Relaxed structures from a DFT study of an adlayer of IrCp on Ir(111)

They can include metastable forms and reference structures, such as a clean host or a free molecule. Learned potentials proposed many of the starting structures, and made any amorphous part.

A slab (C40H40Ir158), relaxed in rev-vdW-DF2 with the first 100 atoms held:
238
Lattice="13.643 0 0 -6.8215 11.8152 0 0 0 32.5" pbc="T T F"
Ir 1.364 0.788 6
Ir 4.093 0.788 6
Ir 6.821 0.788 6
Ir 9.55 0.788 6
Ir 12.279 0.788 6
Ir 0 3.151 6
Ir 2.729 3.151 6
Ir 5.457 3.151 6
Ir 8.186 3.151 6
Ir 10.914 3.151 6
Ir -1.364 5.514 6
Ir 1.364 5.514 6
Ir 4.093 5.514 6
Ir 6.822 5.514 6
Ir 9.55 5.514 6
Ir -2.729 7.877 6
Ir 0 7.877 6
Ir 2.729 7.877 6
Ir 5.457 7.877 6
Ir 8.186 7.877 6
Ir -4.093 10.24 6
Ir -1.364 10.24 6
Ir 1.364 10.24 6
Ir 4.093 10.24 6
Ir 6.822 10.24 6
Ir 0 0 8.228
Ir 2.729 0 8.228
Ir 5.457 0 8.228
Ir 8.186 0 8.228
Ir 10.914 0 8.228
Ir -1.364 2.363 8.228
Ir 1.364 2.363 8.228
Ir 4.093 2.363 8.228
Ir 6.822 2.363 8.228
Ir 9.55 2.363 8.228
Ir -2.729 4.726 8.228
Ir 0 4.726 8.228
Ir 2.729 4.726 8.228
Ir 5.457 4.726 8.228
Ir 8.186 4.726 8.228
Ir -4.093 7.089 8.228
Ir -1.364 7.089 8.228
Ir 1.364 7.089 8.228
Ir 4.093 7.089 8.228
Ir 6.821 7.089 8.228
Ir -5.457 9.452 8.228
Ir -2.729 9.452 8.228
Ir 0 9.452 8.228
Ir 2.729 9.452 8.228
Ir 5.457 9.452 8.228
Ir 0 1.575 10.456
Ir 2.729 1.575 10.456
Ir 5.457 1.575 10.456
Ir 8.186 1.575 10.456
Ir 10.914 1.575 10.456
Ir -1.364 3.938 10.456
Ir 1.364 3.938 10.456
Ir 4.093 3.938 10.456
Ir 6.822 3.938 10.456
Ir 9.55 3.938 10.456
Ir -2.729 6.301 10.456
Ir 0 6.301 10.456
Ir 2.729 6.301 10.456
Ir 5.457 6.301 10.456
Ir 8.186 6.301 10.456
Ir -4.093 8.665 10.456
Ir -1.364 8.665 10.456
Ir 1.364 8.665 10.456
Ir 4.093 8.665 10.456
Ir 6.821 8.665 10.456
Ir -5.457 11.027 10.456
Ir -2.729 11.027 10.456
Ir 0 11.027 10.456
Ir 2.729 11.027 10.456
Ir 5.457 11.027 10.456
Ir 1.364 0.788 12.684
Ir 4.093 0.788 12.684
Ir 6.821 0.788 12.684
Ir 9.55 0.788 12.684
Ir 12.279 0.788 12.684
Ir 0 3.151 12.684
Ir 2.729 3.151 12.684
Ir 5.457 3.151 12.684
Ir 8.186 3.151 12.684
Ir 10.914 3.151 12.684
Ir -1.364 5.514 12.684
Ir 1.364 5.514 12.684
Ir 4.093 5.514 12.684
Ir 6.822 5.514 12.684
Ir 9.55 5.514 12.684
Ir -2.729 7.877 12.684
Ir 0 7.877 12.684
Ir 2.729 7.877 12.684
Ir 5.457 7.877 12.684
Ir 8.186 7.877 12.684
Ir -4.093 10.24 12.684
Ir -1.364 10.24 12.684
Ir 1.364 10.24 12.684
Ir 4.093 10.24 12.684
Ir 6.822 10.24 12.684
Ir 0.01 0.002 14.927
Ir 8.188 0.013 14.932
Ir -1.354 2.361 14.901
Ir 1.374 2.362 14.896
Ir 4.078 2.359 14.921
Ir 6.822 2.376 14.904
Ir 9.564 2.364 14.943
Ir -2.73 4.736 14.899
Ir -0.007 4.737 14.903
Ir 2.723 4.735 14.914
Ir 5.423 4.745 14.916
Ir 8.177 4.718 14.883
Ir -1.353 7.098 14.894
Ir 1.359 7.095 14.919
Ir 4.081 7.091 14.939
Ir 6.807 7.083 14.896
Ir 9.551 7.085 14.908
Ir -2.705 9.447 14.908
Ir 0.012 9.44 14.901
Ir 2.717 9.448 14.921
Ir 5.449 9.441 14.896
Ir -5.449 9.465 14.891
Ir -4.084 11.808 14.869
Ir -1.348 11.811 14.907
Ir 4.106 11.804 14.919
Ir 6.873 8.661 17.019
Ir 5.469 1.562 17.07
Ir 10.941 1.564 17.112
Ir -1.389 3.93 17.051
Ir 4.08 3.933 17.106
Ir 6.781 3.93 17.102
Ir 1.343 3.955 17.08
Ir -2.724 6.301 17.075
Ir 2.705 6.31 17.121
Ir 8.185 6.282 17.058
Ir -4.082 8.672 17.056
Ir 4.089 8.698 17.146
Ir -5.435 10.983 17.147
Ir -2.74 11.036 17.063
Ir -0.005 11.014 17.084
Ir 2.729 11.045 17.073
Ir 0.013 1.606 17.175
Ir 2.771 1.556 17.165
Ir 8.176 1.628 17.165
Ir 9.553 3.934 17.172
Ir -0.015 6.267 17.199
Ir 5.492 6.36 17.179
Ir -1.397 8.687 17.23
Ir 1.384 8.662 17.227
Ir 5.414 11.042 17.167
H 0.024 6.074 19.08
C 5.501 7.194 19.147
H 9.281 6.619 19.23
C 4.434 8.275 19.19
Ir 6.783 10.004 19.184
Ir 1.5 0.556 19.282
Ir 2.27 2.971 19.272
Ir 7.999 3.615 19.256
Ir 0.042 9.456 19.345
H 8.061 0.354 19.443
Ir 12.579 0.718 19.393
H 10.159 2.448 19.426
Ir 1.479 6.992 19.423
Ir -1.466 7.181 19.42
H 3.415 7.893 19.489
H 5.387 0.192 19.579
H 4.279 5.005 19.576
H 5.223 6.324 19.756
C 6.672 7.87 19.835
H 10.856 4.601 19.898
C -3.546 6.684 19.945
H 7.604 7.337 20.001
C 10.892 1.95 20.058
C 3.431 4.637 20.135
C 2.113 5.202 20.076
C 4.942 9.293 20.14
C 0.692 11.468 20.072
H -1.103 3.452 20.22
C -0.743 11.402 20.164
C -2.712 5.587 20.338
H 3.14 11.77 20.381
H -4.171 10.63 20.523
C 10.758 0.64 20.625
H 5.937 2.122 20.619
C 12.115 2.514 20.552
H -3.627 8.818 20.62
H 4.271 10.025 20.574
H 5.764 4.847 20.719
C -3.162 7.84 20.696
C 1.299 4.287 20.83
C 6.142 8.824 20.789
C 6.727 2.82 20.868
C 6.645 4.245 20.884
C 1.229 10.481 20.947
C 3.444 3.489 21.009
H 0.234 4.405 20.968
H 2.276 10.279 21.143
C -1.083 10.388 21.097
C -4.484 11.517 21.106
H 4.294 0.833 21.188
C 8.079 2.467 21.209
C 7.944 4.759 21.208
H 8.461 1.461 21.322
H 4.311 2.941 21.346
H 8.195 5.808 21.326
C 2.103 3.279 21.447
C -1.843 6.048 21.369
H 2.228 8.445 21.426
H -2.087 10.139 21.413
C 11.857 0.417 21.512
C 12.701 1.572 21.459
C 8.813 3.656 21.453
H 4.458 7.053 21.558
C -2.104 7.44 21.574
C 2.203 7.363 21.558
C 0.133 9.799 21.561
C 3.428 0.474 21.726
H 9.853 3.71 21.756
H 6.488 9.021 21.805
H -1.101 5.468 21.909
H -0.009 1.672 22.001
C 3.499 6.81 22.005
H 7.335 10.668 22.149
H 5.219 11.344 22.11
H 1.789 2.517 22.152
C -5.401 11.25 22.232
H -1.623 8.072 22.311
H 0.241 9.015 22.301
C 1.25 6.832 22.55
H 0.189 7.046 22.572
C 3.162 0.675 23.05
C 3.31 6.013 23.102
C 1.9 0.032 23.366
C 1.904 6.01 23.43
H 4.086 5.473 23.645
H 3.782 1.232 23.754
H 1.447 5.455 24.25
H 1.43 0.013 24.349

A slab (C40H40Ir158), relaxed in rev-vdW-DF2 with the first 100 atoms held:
238
Lattice="13.643 0 0 -6.8215 11.8152 0 0 0 32.5" pbc="T T F"
Ir 1.364 0.788 6
Ir 4.093 0.788 6
Ir 6.821 0.788 6
Ir 9.55 0.788 6
Ir 12.279 0.788 6
Ir 0 3.151 6
Ir 2.729 3.151 6
Ir 5.457 3.151 6
Ir 8.186 3.151 6
Ir 10.914 3.151 6
Ir -1.364 5.514 6
Ir 1.364 5.514 6
Ir 4.093 5.514 6
Ir 6.822 5.514 6
Ir 9.55 5.514 6
Ir -2.729 7.877 6
Ir 0 7.877 6
Ir 2.729 7.877 6
Ir 5.457 7.877 6
Ir 8.186 7.877 6
Ir -4.093 10.24 6
Ir -1.364 10.24 6
Ir 1.364 10.24 6
Ir 4.093 10.24 6
Ir 6.822 10.24 6
Ir 0 0 8.228
Ir 2.729 0 8.228
Ir 5.457 0 8.228
Ir 8.186 0 8.228
Ir 10.914 0 8.228
Ir -1.364 2.363 8.228
Ir 1.364 2.363 8.228
Ir 4.093 2.363 8.228
Ir 6.822 2.363 8.228
Ir 9.55 2.363 8.228
Ir -2.729 4.726 8.228
Ir 0 4.726 8.228
Ir 2.729 4.726 8.228
Ir 5.457 4.726 8.228
Ir 8.186 4.726 8.228
Ir -4.093 7.089 8.228
Ir -1.364 7.089 8.228
Ir 1.364 7.089 8.228
Ir 4.093 7.089 8.228
Ir 6.821 7.089 8.228
Ir -5.457 9.452 8.228
Ir -2.729 9.452 8.228
Ir 0 9.452 8.228
Ir 2.729 9.452 8.228
Ir 5.457 9.452 8.228
Ir 0 1.575 10.456
Ir 2.729 1.575 10.456
Ir 5.457 1.575 10.456
Ir 8.186 1.575 10.456
Ir 10.914 1.575 10.456
Ir -1.364 3.938 10.456
Ir 1.364 3.938 10.456
Ir 4.093 3.938 10.456
Ir 6.822 3.938 10.456
Ir 9.55 3.938 10.456
Ir -2.729 6.301 10.456
Ir 0 6.301 10.456
Ir 2.729 6.301 10.456
Ir 5.457 6.301 10.456
Ir 8.186 6.301 10.456
Ir -4.093 8.665 10.456
Ir -1.364 8.665 10.456
Ir 1.364 8.665 10.456
Ir 4.093 8.665 10.456
Ir 6.821 8.665 10.456
Ir -5.457 11.027 10.456
Ir -2.729 11.027 10.456
Ir 0 11.027 10.456
Ir 2.729 11.027 10.456
Ir 5.457 11.027 10.456
Ir 1.364 0.788 12.684
Ir 4.093 0.788 12.684
Ir 6.821 0.788 12.684
Ir 9.55 0.788 12.684
Ir 12.279 0.788 12.684
Ir 0 3.151 12.684
Ir 2.729 3.151 12.684
Ir 5.457 3.151 12.684
Ir 8.186 3.151 12.684
Ir 10.914 3.151 12.684
Ir -1.364 5.514 12.684
Ir 1.364 5.514 12.684
Ir 4.093 5.514 12.684
Ir 6.822 5.514 12.684
Ir 9.55 5.514 12.684
Ir -2.729 7.877 12.684
Ir 0 7.877 12.684
Ir 2.729 7.877 12.684
Ir 5.457 7.877 12.684
Ir 8.186 7.877 12.684
Ir -4.093 10.24 12.684
Ir -1.364 10.24 12.684
Ir 1.364 10.24 12.684
Ir 4.093 10.24 12.684
Ir 6.822 10.24 12.684
Ir 8.192 0.001 14.891
Ir 10.92 0.009 14.908
Ir -1.36 2.381 14.905
Ir 1.373 2.357 14.891
Ir 4.087 2.369 14.934
Ir 6.796 2.361 14.905
Ir 9.546 2.384 14.907
Ir -2.728 4.726 14.892
Ir 0.007 4.736 14.931
Ir 2.731 4.748 14.927
Ir 5.433 4.734 14.941
Ir 8.167 4.722 14.918
Ir -1.365 7.084 14.946
Ir 1.368 7.084 14.892
Ir 4.094 7.083 14.9
Ir 6.808 7.087 14.949
Ir 9.553 7.072 14.893
Ir -5.445 9.448 14.897
Ir -2.717 9.443 14.93
Ir -0.006 9.447 14.891
Ir 2.747 9.449 14.911
Ir 5.473 9.439 14.906
Ir -4.09 11.796 14.881
Ir -1.377 11.81 14.889
Ir 6.827 11.799 14.914
Ir 1.365 8.706 17.023
Ir 0.004 11.064 17.043
Ir -0.033 1.562 17.051
Ir 2.714 1.57 17.1
Ir 8.202 1.562 17.068
Ir 10.902 1.603 17.069
Ir 1.368 3.914 17.082
Ir 6.789 3.934 17.11
Ir 0.017 6.295 17.098
Ir 8.177 6.279 17.062
Ir -4.038 8.633 17.073
Ir 4.119 8.741 17.108
Ir 6.886 8.686 17.139
Ir -2.665 11.015 17.089
Ir 2.712 11.048 17.116
Ir 5.456 11.035 17.111
Ir 5.493 1.557 17.165
Ir -1.357 3.932 17.163
Ir 9.522 3.92 17.158
Ir -2.755 6.257 17.156
Ir 2.742 6.294 17.23
Ir 5.433 6.341 17.166
Ir -1.333 8.672 17.187
Ir -5.503 11.06 17.184
Ir 4.06 3.948 17.279
Ir -3.878 11.78 19.149
Ir 1.411 7.29 19.234
Ir 2.61 2.88 19.301
Ir 5.294 3.007 19.325
Ir 10.874 4.27 19.315
Ir 3.92 7.498 19.324
C -0.99 8.601 19.274
Ir -5.063 9.541 19.259
Ir 4.038 10.089 19.317
H 11.717 1.058 19.385
H 8.149 3.574 19.413
H 7.466 6.845 19.425
H -0.241 2.198 19.476
H -1.451 6.37 19.51
H 0.762 10.093 19.509
H 0.451 4.788 19.628
H -1.873 9.129 19.684
H -3.557 7.144 19.84
C -0.797 7.197 19.777
C 0.33 9.133 19.793
H 9.135 0.573 19.865
C 11.34 0.294 20.06
C 0.555 2.595 20.102
C 7.298 3.41 20.064
C 7.922 7.589 20.078
C 0.937 3.981 20.166
C 9.961 0.047 20.333
H 6.412 5.469 20.254
C -4.324 7.745 20.318
H -0.84 11.089 20.294
H 7.32 1.185 20.447
C 6.4 4.428 20.549
C 6.89 2.163 20.637
H 4.122 0.981 20.666
C 7.237 8.659 20.746
H 6.169 8.813 20.697
H 6.382 11.074 20.73
H 4.145 5.879 20.845
C 5.3 11.147 20.784
C 0.048 7.176 20.933
C 1.415 1.863 20.962
H 9.295 2.446 21.002
C 0.744 8.42 20.963
C -2.829 11.752 21.043
H 1.367 0.789 21.13
C 9.991 3.268 21.081
C 2.017 4.104 21.098
C -1.528 11.097 21.132
H 11.961 2.197 21.216
C 11.414 3.13 21.19
C 9.673 4.656 21.214
H 8.69 5.11 21.21
C -4.14 8.861 21.191
C 3.062 10.771 21.252
C -1.679 4.416 21.416
H 2.492 5.024 21.413
C -2.739 5.354 21.388
C 4.223 6.816 21.44
C 5.784 2.418 21.498
C 5.485 3.813 21.454
H -2.629 6.421 21.541
C -5.435 9.414 21.478
C 4.395 10.318 21.528
C 2.34 2.79 21.555
H -0.636 4.626 21.598
H -3.188 9.229 21.563
H 0.147 6.381 21.667
H 1.47 8.711 21.709
H 2.148 10.388 21.687
H 6.459 6.757 21.877
H 4.718 4.318 22.031
H 5.287 1.677 22.118
H -5.626 10.255 22.137
C 5.458 6.987 22.217
H 4.658 9.492 22.187
H 3.115 2.529 22.269
H 2.108 6.906 22.26
C 3.163 7.07 22.429
C -1.325 10.638 22.41
C -3.374 11.669 22.41
H 2.5 0.259 22.759
H -0.446 10.114 22.786
C -2.478 10.997 23.206
C 5.155 7.423 23.481
C 3.717 7.473 23.616
H 5.875 7.647 24.268
H -2.606 10.774 24.265
H 3.173 7.744 24.52

A slab (C45H45Ir159), relaxed in rev-vdW-DF2 with the first 100 atoms held:
249
Lattice="13.643 0 0 -6.8215 11.8152 0 0 0 32.5" pbc="T T F"
Ir 1.364 0.788 6
Ir 4.093 0.788 6
Ir 6.821 0.788 6
Ir 9.55 0.788 6
Ir 12.279 0.788 6
Ir 0 3.151 6
Ir 2.729 3.151 6
Ir 5.457 3.151 6
Ir 8.186 3.151 6
Ir 10.914 3.151 6
Ir -1.364 5.514 6
Ir 1.364 5.514 6
Ir 4.093 5.514 6
Ir 6.822 5.514 6
Ir 9.55 5.514 6
Ir -2.729 7.877 6
Ir 0 7.877 6
Ir 2.729 7.877 6
Ir 5.457 7.877 6
Ir 8.186 7.877 6
Ir -4.093 10.24 6
Ir -1.364 10.24 6
Ir 1.364 10.24 6
Ir 4.093 10.24 6
Ir 6.822 10.24 6
Ir 0 0 8.228
Ir 2.729 0 8.228
Ir 5.457 0 8.228
Ir 8.186 0 8.228
Ir 10.914 0 8.228
Ir -1.364 2.363 8.228
Ir 1.364 2.363 8.228
Ir 4.093 2.363 8.228
Ir 6.822 2.363 8.228
Ir 9.55 2.363 8.228
Ir -2.729 4.726 8.228
Ir 0 4.726 8.228
Ir 2.729 4.726 8.228
Ir 5.457 4.726 8.228
Ir 8.186 4.726 8.228
Ir -4.093 7.089 8.228
Ir -1.364 7.089 8.228
Ir 1.364 7.089 8.228
Ir 4.093 7.089 8.228
Ir 6.821 7.089 8.228
Ir -5.457 9.452 8.228
Ir -2.729 9.452 8.228
Ir 0 9.452 8.228
Ir 2.729 9.452 8.228
Ir 5.457 9.452 8.228
Ir 0 1.575 10.456
Ir 2.729 1.575 10.456
Ir 5.457 1.575 10.456
Ir 8.186 1.575 10.456
Ir 10.914 1.575 10.456
Ir -1.364 3.938 10.456
Ir 1.364 3.938 10.456
Ir 4.093 3.938 10.456
Ir 6.822 3.938 10.456
Ir 9.55 3.938 10.456
Ir -2.729 6.301 10.456
Ir 0 6.301 10.456
Ir 2.729 6.301 10.456
Ir 5.457 6.301 10.456
Ir 8.186 6.301 10.456
Ir -4.093 8.665 10.456
Ir -1.364 8.665 10.456
Ir 1.364 8.665 10.456
Ir 4.093 8.665 10.456
Ir 6.821 8.665 10.456
Ir -5.457 11.027 10.456
Ir -2.729 11.027 10.456
Ir 0 11.027 10.456
Ir 2.729 11.027 10.456
Ir 5.457 11.027 10.456
Ir 1.364 0.788 12.684
Ir 4.093 0.788 12.684
Ir 6.821 0.788 12.684
Ir 9.55 0.788 12.684
Ir 12.279 0.788 12.684
Ir 0 3.151 12.684
Ir 2.729 3.151 12.684
Ir 5.457 3.151 12.684
Ir 8.186 3.151 12.684
Ir 10.914 3.151 12.684
Ir -1.364 5.514 12.684
Ir 1.364 5.514 12.684
Ir 4.093 5.514 12.684
Ir 6.822 5.514 12.684
Ir 9.55 5.514 12.684
Ir -2.729 7.877 12.684
Ir 0 7.877 12.684
Ir 2.729 7.877 12.684
Ir 5.457 7.877 12.684
Ir 8.186 7.877 12.684
Ir -4.093 10.24 12.684
Ir -1.364 10.24 12.684
Ir 1.364 10.24 12.684
Ir 4.093 10.24 12.684
Ir 6.822 10.24 12.684
Ir 2.725 0.013 14.887
Ir 5.445 0 14.926
Ir 13.635 0.004 14.872
Ir -1.353 2.378 14.916
Ir 1.362 2.378 14.931
Ir 4.089 2.366 14.923
Ir 6.808 2.356 14.911
Ir 9.553 2.367 14.888
Ir -2.724 4.735 14.918
Ir 0.006 4.734 14.927
Ir 2.729 4.723 14.927
Ir 5.457 4.72 14.924
Ir 8.189 4.723 14.926
Ir -4.087 7.09 14.926
Ir -1.365 7.092 14.914
Ir 1.382 7.084 14.889
Ir 4.101 7.078 14.906
Ir 6.82 7.091 14.93
Ir 2.733 9.44 14.878
Ir 5.461 9.442 14.916
Ir -5.456 9.451 14.891
Ir -2.735 9.454 14.906
Ir 0.007 9.454 14.91
Ir 1.365 11.809 14.872
Ir 4.083 11.802 14.917
Ir -0.024 1.522 17.106
Ir 2.725 1.598 17.127
Ir 8.198 1.608 17.055
Ir 10.919 1.598 17.059
Ir -1.393 3.938 17.125
Ir 6.849 3.935 17.142
Ir 0.035 6.345 17.111
Ir 2.729 6.297 17.15
Ir 8.195 6.306 17.101
Ir -4.036 8.621 17.108
Ir 1.383 8.645 17.128
Ir 6.789 8.621 17.139
Ir -1.397 8.716 17.096
Ir 4.087 8.674 17.085
Ir -2.758 11.028 17.126
Ir -0.016 11.036 17.058
Ir 2.718 11.019 17.128
Ir 5.442 11.01 17.061
Ir -5.468 11.061 17.109
Ir 5.429 1.581 17.158
Ir 1.329 3.929 17.181
Ir 4.073 3.93 17.184
Ir 9.538 3.937 17.171
Ir -2.713 6.26 17.17
Ir 5.514 6.3 17.196
Ir 4.14 5.594 19.135
Ir -5.317 9.352 19.124
Ir 8.045 0.216 19.201
Ir -0.144 8.066 19.209
H 3.871 10.891 19.213
Ir 2.593 0.053 19.291
C 5.438 1.489 19.277
H -0.648 2.462 19.347
Ir 8.12 2.882 19.287
C 1.103 3.89 19.294
Ir 6.817 11.487 19.346
Ir -0.976 5.598 19.374
H 4.334 1.488 19.494
Ir 1.785 9.713 19.467
H 1.952 3.237 19.565
H -2.676 8.753 19.56
C -0.243 3.389 19.735
C 6.075 0.296 19.931
H 11.359 1.569 19.881
C 6.109 2.657 19.946
H 1.834 5.974 19.891
H -1.246 11.142 19.891
C 4.674 11.164 19.89
H 5.589 3.618 19.953
H 10.457 3.654 19.951
C 1.079 5.197 20.023
H -3.279 6.28 20.122
C -2.024 8.144 20.199
C 11.845 0.678 20.273
H 8.547 5.503 20.369
H 9.167 7.575 20.41
H 6.575 7.152 20.493
H 5.481 9.178 20.52
C -2.395 6.748 20.562
C 5.494 10.257 20.612
C 9.633 3.533 20.671
H 1.34 1.761 20.901
C -0.676 4.016 20.935
H 4.576 7.064 20.905
C 8.471 8.255 20.929
C 6.969 0.724 20.976
C 6.977 2.2 20.997
C 8.847 4.707 21.049
C 2.339 1.401 21.112
C 0.19 5.141 21.143
C 4.331 6.017 21.198
C 7.162 7.68 21.24
C 12.865 0.591 21.273
C -1.318 8.672 21.322
H 3.345 8.758 21.263
H 6.411 5.114 21.354
H -1.004 9.707 21.437
C 2.701 0.054 21.503
H 3.381 3.353 21.461
C 2.474 9.402 21.481
C 6.338 11.023 21.484
C 3.358 2.275 21.603
H -1.491 3.698 21.585
H -4.805 11.056 21.722
H 7.275 0.115 21.829
H -0.33 1.423 21.806
C 5.429 5.234 21.795
H 3.505 11.421 21.832
H 7.216 2.768 21.894
C 9.85 2.799 21.92
H 10.363 1.845 22.01
H 0.172 5.807 21.999
C -2.134 6.633 21.988
H 2.304 6.449 22.113
C 3.943 0.164 22.223
C 3.243 5.923 22.187
H 1.029 7.816 22.199
C -4.68 8.798 22.205
H 7.041 10.603 22.198
C 2.779 10.691 22.16
C 4.296 1.512 22.316
C 8.633 4.673 22.419
C -1.442 7.741 22.413
C 1.467 8.791 22.367
H -3.694 9.223 22.357
H -2.396 5.766 22.593
C 6.864 7.927 22.555
H -2.326 11.143 22.649
H 5.174 1.906 22.82
C 9.26 3.498 22.953
C 5.013 4.717 22.989
H 8.084 5.421 22.99
H 5.952 7.641 23.078
C 3.656 5.154 23.24
C 7.994 8.612 23.156
C 2.005 10.81 23.28
H -1.057 7.9 23.419
C 1.181 9.631 23.407
H 5.606 4.094 23.658
H 9.237 3.194 23.999
H 2.009 11.658 23.966
H 3.07 4.912 24.126
H 8.06 8.909 24.204
H 0.469 9.449 24.212
